Relaxed crystal structures

Mn2BN (P-6m2), relaxed in r2SCAN:
{"group": "P-6m2", "cell": {"a": 2.638, "c": 5.262}, "sites": [["Mn", "2h", "1/3", "2/3", 0.2387], ["N", "1a", 0, 0, 0], ["B", "1b", 0, 0, 0.5]]}

Mn4B3N (P-6m2), relaxed in r2SCAN:
{"group": "P-6m2", "cell": {"a": 5.405, "c": 2.633}, "sites": [["Mn", "3k", 0.1602, 0.8398, 0.5], ["Mn", "1f", "2/3", "1/3", 0.5], ["B", "3j", 0.5032, 0.4968, 0], ["N", "1a", 0, 0, 0]]}

Mn3B2N (Cmmm), relaxed in r2SCAN:
{"group": "Cmmm", "cell": {"a": 2.943, "b": 11.942, "c": 3.01}, "sites": [["Mn", "2a", 0, 0, 0], ["Mn", "4j", 0, 0.3416, 0.5], ["B", "4i", 0, 0.2063, 0], ["N", "2c", 0.5, 0, 0.5]]}

Mn2SiN (P63/mmc), relaxed in r2SCAN:
{"group": "P6_3/mmc", "cell": {"a": 2.932, "c": 12.12}, "sites": [["Mn", "4f", "1/3", "2/3", 0.0954], ["Si", "2d", "1/3", "2/3", 0.75], ["N", "2a", 0, 0, 0]]}

Mn2BN (P63/mmc), relaxed in r2SCAN:
{"group": "P6_3/mmc", "cell": {"a": 2.886, "c": 10.264}, "sites": [["Mn", "4f", "1/3", "2/3", 0.114], ["B", "2d", "1/3", "2/3", 0.75], ["N", "2a", 0, 0, 0]]}

Mn2BN (P63/mmc), relaxed in r2SCAN:
{"group": "P6_3/mmc", "cell": {"a": 2.779, "c": 10.625}, "sites": [["Mn", "4f", "1/3", "2/3", 0.1145], ["B", "2b", 0, 0, 0.25], ["N", "2a", 0, 0, 0]]}
